Relaxed surfaces of Th3Sr2Hf5N10 (C2/m)

Miller indices refer to the conventional cell with roughly a = 24.0 Å, b = 3.3 Å, c = 7.0 Å, beta = 94.5°. A slab's termination, or an adsorbate's site, needn't be the most stable one. Unless it was free, the lattice is the bulk crystal's, which may come from another functional.

A (11-2) slab (25 Hf, 50 N, 10 Sr and 15 Th atoms), relaxed in PBEsol:
100
Lattice="9.6002 0 0 -1.8726 11.9842 0 0 0 25.5526" pbc="T T F"
Sr 5.026 4.83 7.739
Sr 2.765 7.19 7.743
N 2.366 4.547 7.887
N 0.126 7.108 7.926
N 7.492 9.416 7.923
N 5.155 11.834 7.878
Th 9.593 0.001 8.011
N 4.734 2.215 7.998
Th 7.338 2.385 8.015
Th 0.43 9.608 7.985
N 2.52 0.099 8.084
N 0.213 2.516 8.115
N 7.604 4.876 8.09
N 5.316 7.384 8.118
N 2.901 9.75 8.116
Hf 4.818 0.001 8.188
Hf 2.504 2.428 8.175
Hf 0.233 4.802 8.167
Hf 7.532 7.197 8.163
Hf 5.239 9.591 8.187
N 0.139 4.715 10.204
N 7.464 7.15 10.217
N 2.475 2.348 10.257
N 5.172 9.529 10.261
N 2.874 11.938 10.257
Hf 2.477 0.071 10.404
Th 7.32 0.109 10.423
Hf 0.179 2.471 10.409
Th 5.029 2.523 10.414
Sr 2.736 4.941 10.382
Hf 7.482 4.88 10.391
Hf 5.179 7.234 10.361
Sr 0.469 7.259 10.443
Hf 2.907 9.617 10.397
Th 7.737 9.706 10.419
N 0.666 9.794 10.435
N 0.262 0.242 10.493
N 7.558 2.655 10.483
N 5.27 5.012 10.457
N 3.004 7.446 10.495
N 2.469 0.055 12.614
N 0.194 2.458 12.629
N 7.442 4.833 12.569
N 5.177 7.266 12.598
N 2.89 9.617 12.614
Hf 0.223 0.201 12.776
Th 5.023 0.201 12.776
Th 2.746 2.606 12.788
Hf 7.523 2.625 12.768
Sr 0.425 5.015 12.777
Hf 5.23 5.01 12.775
Hf 2.945 7.377 12.777
Sr 7.75 7.372 12.775
Hf 0.652 9.762 12.785
Th 5.428 9.781 12.765
N 7.578 0.348 12.938
N 5.284 2.77 12.939
N 7.98 9.929 12.924
N 2.997 5.121 12.955
N 0.732 7.554 12.984
N 0.185 0.16 15.059
Th 2.727 0.294 15.13
Hf 7.57 0.331 15.149
N 7.508 2.593 15.117
Th 0.437 2.681 15.134
N 5.17 4.941 15.058
Sr 7.705 5.128 15.11
N 2.904 7.375 15.095
N 0.616 9.732 15.07
Th 3.145 9.864 15.138
Hf 7.995 9.916 15.143
Hf 5.267 2.77 15.155
Hf 2.995 5.153 15.192
Sr 5.438 7.446 15.17
Hf 0.693 7.507 15.162
N 5.301 0.449 15.295
N 3.002 2.858 15.291
N 0.71 5.237 15.336
N 8.035 7.672 15.349
N 5.7 10.039 15.295
Hf 5.229 0.402 17.365
N 5.273 2.637 17.437
Hf 2.936 2.796 17.365
N 2.858 5.003 17.435
Hf 0.642 5.19 17.39
Hf 7.941 7.585 17.385
N 7.961 9.871 17.437
Hf 5.67 9.959 17.378
N 7.527 0.304 17.469
Th 0.454 0.402 17.542
N 0.57 7.511 17.463
Th 0.836 10.002 17.538
Th 7.744 2.779 17.568
N 0.682 2.971 17.629
N 8.048 5.279 17.627
N 3.44 10.172 17.555
N 3.02 0.553 17.674
N 5.809 7.84 17.666
Sr 5.409 5.197 17.81
Sr 3.148 7.557 17.814

A (100) slab (5 Hf, 10 N, 2 Sr and 3 Th atoms), relaxed in PBEsol:
20
Lattice="3.3143 0 0 0 6.9445 0 0 0 25.4146" pbc="T T F"
Sr 1.657 2.247 7.669
N 0 0.201 8.015
N 0 4.191 8.052
Hf 1.657 5.641 8.12
N 1.657 5.571 10.172
Th 0 0.612 10.349
Hf 0 3.997 10.314
N 1.657 2.482 10.357
N 0 3.981 12.527
Hf 1.657 2.465 12.707
Th 1.657 5.938 12.707
N 0 0.949 12.887
Hf 0 0.934 15.1
N 1.657 2.448 15.057
Th 0 4.319 15.065
N 1.657 6.304 15.242
Hf 1.657 6.234 17.295
N 0 0.74 17.363
N 0 4.73 17.4
Sr 1.657 2.684 17.745

A (112) slab (25 Hf, 50 N, 10 Sr and 15 Th atoms), relaxed in PBEsol:
100
Lattice="9.6002 0 0 0.4158 12.1225 0 0 0 27.312" pbc="T T F"
Sr 2.94 7.246 7.713
N 9.587 7.497 7.814
N 5.336 7.391 8.128
Hf 7.48 7.412 8.099
N 7.433 9.429 8.364
Th 0.485 9.569 8.37
N 2.941 9.574 8.571
Hf 5.187 9.483 8.686
N 5.145 11.694 8.816
Th 7.695 11.812 8.975
N 0.641 11.893 9.075
Hf 2.955 11.765 9.162
N 2.438 1.794 9.398
Th 5.005 1.975 9.459
Hf 0.234 1.939 9.641
N 7.519 2.068 9.584
Sr 2.686 4.295 9.741
N 9.667 4.046 9.793
Hf 7.566 4.176 10.041
N 5.307 4.354 9.993
N 7.452 6.56 10.015
Sr 0.429 6.561 10.137
Hf 5.218 6.569 10.216
N 3.005 6.785 10.339
N 5.158 8.908 10.677
Hf 2.889 8.945 10.794
N 0.652 9.122 10.842
Th 7.743 9.079 10.866
N 2.869 11.251 11.166
Hf 0.613 11.352 11.336
Th 5.436 11.396 11.37
N 7.988 11.509 11.445
N 0.188 1.467 11.666
Hf 7.486 1.567 11.841
Th 2.748 1.623 11.865
N 5.267 1.748 11.949
N 7.452 3.813 12.048
Sr 0.445 3.974 12.312
Hf 5.194 3.973 12.255
N 2.987 4.046 12.381
N 5.165 6.204 12.436
Hf 2.925 6.265 12.639
Sr 7.763 6.29 12.671
N 0.725 6.411 12.875
N 2.881 8.496 12.937
Hf 0.657 8.585 13.134
Th 5.409 8.631 13.127
N 7.983 8.756 13.323
N 0.595 10.874 13.464
Th 3.151 10.999 13.656
Hf 7.951 10.999 13.656
N 5.706 11.123 13.848
N 7.503 1.119 13.989
Th 0.477 1.244 14.185
Hf 5.229 1.29 14.178
N 3.005 1.379 14.375
N 5.16 3.464 14.437
Sr 7.723 3.585 14.641
Hf 2.961 3.61 14.673
N 0.721 3.671 14.876
N 2.899 5.829 14.931
Sr 5.44 5.901 15
Hf 0.692 5.902 15.057
N 8.034 6.062 15.264
N 0.618 8.127 15.363
Th 3.138 8.252 15.447
Hf 8 8.308 15.471
N 5.697 8.408 15.646
N 7.914 10.489 15.867
Th 0.866 10.602 15.942
Hf 5.689 10.646 15.976
N 3.432 10.746 16.146
Th 7.743 0.796 16.446
N 5.234 0.754 16.47
Hf 2.997 0.93 16.518
N 0.728 0.967 16.635
N 2.881 3.09 16.973
Hf 0.668 3.306 17.096
Sr 5.457 3.314 17.175
N 8.034 3.315 17.297
N 0.579 5.521 17.319
Hf 7.92 5.699 17.271
N 5.819 5.829 17.519
Sr 3.2 5.58 17.571
N 7.967 7.807 17.728
Hf 5.652 7.936 17.671
Th 0.881 7.9 17.853
N 3.448 8.081 17.914
N 5.66 10.104 18.237
Hf 3.347 10.233 18.15
Th 8.207 10.185 18.337
N 1.157 10.303 18.496
Hf 0.699 0.392 18.626
N 2.944 0.301 18.741
Th 5.401 0.306 18.942
N 8.053 0.447 18.948
N 0.55 2.484 19.184
Hf 8.006 2.463 19.213
N 5.899 2.378 19.498
Sr 2.946 2.629 19.599

A (11-1) slab (20 Hf, 40 N, 8 Sr and 12 Th atoms), relaxed in PBEsol with the first 30 atoms held:
80
Lattice="7.6948 0 0 -1.6226 12.0206 0 0 0 27.3186" pbc="T T F"
N 3.799 0.195 11.534
Th 4.124 2.726 11.465
Hf 2.243 9.936 11.768
Sr 1.948 5.209 12.045
N 2.34 7.748 12.008
N 1.679 2.652 12.144
Hf 1.706 0.396 12.356
N 0.11 10.161 12.569
N -0.55 5.065 12.705
Sr -0.158 7.604 12.668
Hf 7.242 2.877 12.945
N 7.308 0.597 13.179
Th 5.361 10.087 13.248
N 5.042 7.586 13.317
Hf 5.109 5.329 13.55
Th 4.84 0.528 13.846
N 5.149 3.074 13.769
N 2.907 10.004 13.923
Hf 2.947 7.749 14.143
Th 2.696 2.99 14.444
N 3.015 5.492 14.375
N 2.371 0.46 14.513
Hf 0.815 10.201 14.747
Sr 0.52 5.474 15.025
N 0.912 8.012 14.988
N 0.252 2.916 15.123
Hf 0.279 0.661 15.336
N -1.317 10.426 15.549
Sr 6.109 7.868 15.647
N 5.717 5.329 15.684
Th 5.919 11.773 7.732
N -0.037 1.948 8.095
N 5.679 9.413 8.112
Th 5.599 2.662 8.337
Hf 5.558 7.222 8.433
N 5.64 5.037 8.474
N 3.738 11.927 8.52
Sr 3.151 4.935 8.742
Hf 3.7 9.717 9.034
N 3.691 7.486 9.058
N 3.217 2.404 9.262
Hf 3.282 0.138 9.527
Sr 1.279 7.397 9.516
N 1.595 9.942 9.613
N 0.918 4.733 9.833
Hf 1.019 2.592 9.869
N 1.138 0.288 10.152
Th -0.799 9.847 10.204
N 6.452 7.287 10.257
Hf 6.582 5.038 10.503
N 6.526 2.812 10.658
Th 6.353 0.282 10.87
N 4.37 9.736 10.987
Hf 4.33 7.442 11.269
N 4.419 5.22 11.406
Hf 5.829 3.15 15.845
N 5.85 0.838 16.116
N 3.636 7.834 16.242
Th 3.889 10.273 16.198
Hf 3.719 5.63 16.446
N 3.716 3.324 16.767
Th 3.313 0.76 16.885
N 1.454 10.276 16.971
Hf 1.459 8.127 17.146
N 0.899 0.751 17.521
Th 1.161 3.163 17.499
N 1.621 5.832 17.461
Hf -0.715 10.479 17.556
N -0.559 8.358 17.887
N 6.499 3.114 18.045
Hf 6.479 0.867 18.079
Sr 6.814 5.714 18.251
N 4.857 10.686 18.508
Hf 4.531 3.25 18.666
N 4.326 5.535 18.743
N 4.531 1.101 18.991
N 2.531 8.234 19.134
Hf 2.509 6.158 19.25
Sr 5.066 8.266 19.213
Th 2.622 10.671 19.216
